Relaxed structures: I41/amd TiO2(101) on R-3c Al6Ge5(10-11)

3 cells of TiO2(101) on 1 of Al6Ge5(10-11), with [13-1] along [1-10-1]; the film is strained by +0.6% and −0.6% in the plane and +0.3% along its normal. The learned potential PET-MAD placed the film on the substrate, for up to three pairs of terminations. DFT then relaxed up to 6 Å on each side of the interface, with the rest of the substrate held and the rest of the film rigid, and the same atoms of each slab alone.

The interface (36 Al, 30 Ge, 72 O and 36 Ti atoms), relaxed in r2SCAN+rVV10:
174
Lattice="7.6489 0 0 -0.8778 7.5983 0 0 0 56" pbc="T T F"
Ge 6.705 1.045 6.592
Ge 3.734 4.057 6.909
Al 6.128 3.393 6.967
Al 4.457 6.586 7.108
Ge -0.394 5.582 7.794
Al 1.026 0.563 8.007
Ge 2.398 2.587 8.601
Al 5.067 4.872 8.978
Al 6.184 1.142 9.162
Ge 3.461 6.913 9.406
Al 0.392 3.788 9.551
Al 1.079 6.358 9.939
Al 3.818 1.624 10.451
Ge 5.846 3.264 10.744
Ge 0.318 0.432 10.87
Al 4.148 5.343 11.373
Ge 1.823 4.623 11.771
Al 1.305 2.208 12.372
Ge 5.86 6.576 12.575
Ge 3.542 0.972 12.902
Al 5.129 3.052 13.113
Al -0.061 5.067 13.543
Al 2.443 6.189 13.765
Al 5.78 0.607 14.196
Ge -0.282 2.686 14.407
Ge 4.171 4.681 14.734
Al 1.955 1.45 14.937
Ge 0.559 6.633 15.538
Al 5.868 5.841 16.139
Ge 2.913 3.269 16.342
Ge 5.261 0.324 16.669
Al 7.145 2.139 16.88
Al 1.217 4.813 17.311
Al 2.043 7.429 17.532
Al 4.641 2.504 17.963
Ge 6.526 4.32 18.174
Ge 1.225 1.374 18.501
Al 5.041 6.4 18.704
Ge 2.701 5.608 19.305
Al 2.183 3.193 19.906
Ge 6.738 7.561 20.109
Ge 4.42 1.957 20.436
Al 6.007 4.037 20.647
Al 0.817 6.053 21.078
Al 3.321 7.174 21.299
Al 6.657 1.592 21.73
Ge 0.596 3.671 21.941
Ge 5.049 5.666 22.268
Al 2.833 2.436 22.471
Ge 2.37 0.043 23.119
Al 6.791 6.854 23.624
Ge 3.73 4.274 23.9
Ge 6.146 1.276 24.157
Al 0.503 3.163 24.377
Al 2.08 5.878 24.905
Al 3.848 0.868 25.321
Al 5.703 3.495 25.279
Ge -0.212 5.34 25.761
Ge 1.937 2.315 26.217
Al 5.742 7.264 26.216
Al 3.612 4.076 26.795
Ge 3.417 6.531 26.979
Ge 5.53 2.525 27.633
Ge 0.268 1.192 27.697
Al 0.022 3.888 27.8
Al 4.606 0.229 29.036
O 0.668 4.349 29.373
O 5.298 7.075 29.505
O 3.577 1.604 29.55
O 3.483 4.616 30.214
Ti 7.546 0.521 30.336
Ti 4.615 3.071 30.303
O 0.666 7.128 30.303
Ti 1.764 5.516 30.359
O 6.323 2.065 30.471
O 3.095 7.013 30.655
O 5.913 4.502 30.851
O 1.126 1.952 30.961
Ti 4.757 5.956 31.144
Ti 2.686 0.942 31.175
Ti -0.168 3.396 31.189
O 3.925 2.32 31.889
O 1.15 4.806 31.876
O 5.989 7.261 31.897
O 2.561 0.538 33.011
O 7.28 3.176 33.01
O 4.39 5.702 32.979
Ti 3.726 1.975 33.819
Ti 5.687 7.035 33.813
O 5.388 0.978 33.891
O 2.52 3.491 33.928
Ti 0.887 4.511 33.862
O -0.314 6.023 33.93
O 0.145 0.82 34.468
O 4.941 3.353 34.489
O 2.087 5.862 34.529
Ti 6.584 2.329 34.653
Ti 3.742 4.861 34.653
Ti 0.899 7.394 34.653
O 3.012 1.162 35.384
O 0.17 3.695 35.384
O 4.977 6.228 35.384
O 6.361 2.091 36.564
O 3.518 4.623 36.564
O 0.676 7.156 36.564
Ti 2.785 0.923 37.292
Ti -0.057 3.456 37.292
Ti 4.75 5.989 37.292
O 1.606 2.461 37.431
O 6.413 4.994 37.431
O 3.57 7.527 37.431
O 3.999 2.286 38.046
O 1.157 4.819 38.046
O 5.964 7.352 38.046
Ti 5.659 1.291 38.18
Ti 2.817 3.823 38.18
Ti -0.026 6.356 38.18
O 2.087 0.124 38.911
O 6.894 2.657 38.911
O 4.052 5.19 38.911
O 5.436 1.053 40.091
O 2.593 3.586 40.091
O -0.249 6.118 40.091
Ti 6.667 2.418 40.819
Ti 3.825 4.951 40.819
Ti 0.982 7.484 40.819
O 0.681 1.423 40.958
O 5.488 3.956 40.958
O 2.645 6.489 40.958
O 3.074 1.248 41.573
O 0.232 3.781 41.573
O 5.039 6.314 41.573
Ti 4.734 0.253 41.707
Ti 1.892 2.785 41.707
Ti 6.698 5.318 41.707
O 5.969 1.619 42.438
O 3.127 4.152 42.438
O 0.285 6.684 42.438
O 4.511 0.015 43.618
O 1.668 2.547 43.618
O 6.475 5.08 43.618
Ti 5.742 1.38 44.346
Ti 2.9 3.913 44.346
Ti 0.058 6.446 44.346
O 7.405 0.385 44.485
O 4.563 2.918 44.485
O 1.72 5.451 44.485
O 2.156 0.219 45.058
O 6.962 2.752 45.058
O 4.12 5.285 45.058
Ti 0.993 1.772 45.178
Ti 5.8 4.304 45.178
Ti 2.957 6.837 45.178
O 5.011 0.559 45.974
O 2.169 3.091 45.974
O 6.976 5.624 45.974
O 0.671 1.416 47.072
O 5.478 3.949 47.072
O 2.635 6.481 47.072
Ti 4.748 0.271 48.007
O 3.57 1.806 48.031
Ti 1.906 2.804 48.007
O 0.728 4.338 48.031
Ti 6.712 5.337 48.007
O 5.535 6.871 48.031
Ti 0.056 0.725 48.586
Ti 4.863 3.258 48.586
Ti 2.021 5.79 48.586
O 5.961 1.626 48.799
O 3.118 4.159 48.799
O 0.276 6.692 48.799
O 1.128 1.928 49.435
O 5.934 4.461 49.435
O 3.092 6.994 49.435

The strained slab of I41/amd TiO2(101) alone (72 O and 36 Ti atoms), relaxed in r2SCAN+rVV10:
108
Lattice="7.6489 0 0 -0.8778 7.5983 0 0 0 33.6" pbc="T T F"
O 3.578 1.779 6.862
O 0.735 4.312 6.862
O 5.542 6.845 6.862
O 6.398 2.082 7.508
O 3.556 4.614 7.508
O 0.714 7.147 7.508
Ti 7.488 0.443 7.705
Ti 4.646 2.976 7.705
Ti 1.804 5.508 7.705
Ti 2.794 0.899 8.295
O 1.136 1.899 8.265
Ti -0.048 3.432 8.295
O 5.943 4.432 8.265
Ti 4.759 5.965 8.295
O 3.1 6.965 8.265
O 4.038 2.291 9.226
O 1.196 4.824 9.226
O 6.003 7.356 9.226
O 2.535 0.611 10.322
O -0.308 3.144 10.322
O 4.499 5.677 10.322
Ti 3.706 1.921 11.12
Ti 0.864 4.453 11.12
Ti 5.67 6.986 11.12
O 5.39 0.948 11.235
O 2.548 3.481 11.235
O -0.294 6.014 11.235
O 0.147 0.789 11.836
O 4.954 3.322 11.836
O 2.111 5.855 11.836
Ti 6.602 2.312 11.951
Ti 3.759 4.845 11.951
Ti 0.917 7.378 11.951
O 3.03 1.145 12.681
O 0.188 3.678 12.681
O 4.995 6.211 12.681
O 6.379 2.074 13.862
O 3.536 4.607 13.862
O 0.694 7.139 13.862
Ti 2.803 0.907 14.59
Ti -0.039 3.439 14.59
Ti 4.768 5.972 14.59
O 1.624 2.445 14.728
O 6.43 4.977 14.728
O 3.588 7.51 14.728
O 4.017 2.27 15.344
O 1.175 4.802 15.344
O 5.982 7.335 15.344
Ti 5.677 1.274 15.478
Ti 2.835 3.807 15.478
Ti -0.008 6.34 15.478
O 2.105 0.107 16.208
O 6.912 2.64 16.208
O 4.07 5.173 16.208
O 5.454 1.036 17.389
O 2.611 3.569 17.389
O -0.231 6.102 17.389
Ti 6.685 2.401 18.117
Ti 3.843 4.934 18.117
Ti 1 7.467 18.117
O 0.699 1.407 18.255
O 5.505 3.939 18.255
O 2.663 6.472 18.255
O 3.092 1.232 18.87
O 0.25 3.764 18.87
O 5.057 6.297 18.87
Ti 4.752 0.236 19.005
Ti 1.909 2.769 19.005
Ti 6.716 5.302 19.005
O 5.987 1.602 19.735
O 3.145 4.135 19.735
O 0.302 6.668 19.735
O 1.686 2.531 20.916
O 6.493 5.064 20.916
O 3.651 7.596 20.916
Ti 5.76 1.363 21.644
Ti 2.918 3.896 21.644
Ti 0.075 6.429 21.644
O 7.423 0.369 21.782
O 4.581 2.901 21.782
O 1.738 5.434 21.782
O 2.174 0.203 22.356
O 6.98 2.736 22.356
O 4.138 5.268 22.356
Ti 1.011 1.755 22.476
Ti 5.817 4.287 22.476
Ti 2.975 6.82 22.476
O 5.029 0.542 23.272
O 2.187 3.075 23.272
O 6.994 5.607 23.272
O 0.689 1.399 24.37
O 5.495 3.932 24.37
O 2.653 6.465 24.37
Ti 4.766 0.255 25.304
O 3.588 1.789 25.328
Ti 1.923 2.787 25.304
O 0.746 4.322 25.328
Ti 6.73 5.32 25.304
O 5.553 6.855 25.328
Ti 0.074 0.708 25.884
Ti 4.881 3.241 25.884
Ti 2.038 5.774 25.884
O 5.978 1.61 26.096
O 3.136 4.142 26.096
O 0.294 6.675 26.096
O 1.145 1.912 26.733
O 5.952 4.444 26.733
O 3.11 6.977 26.733
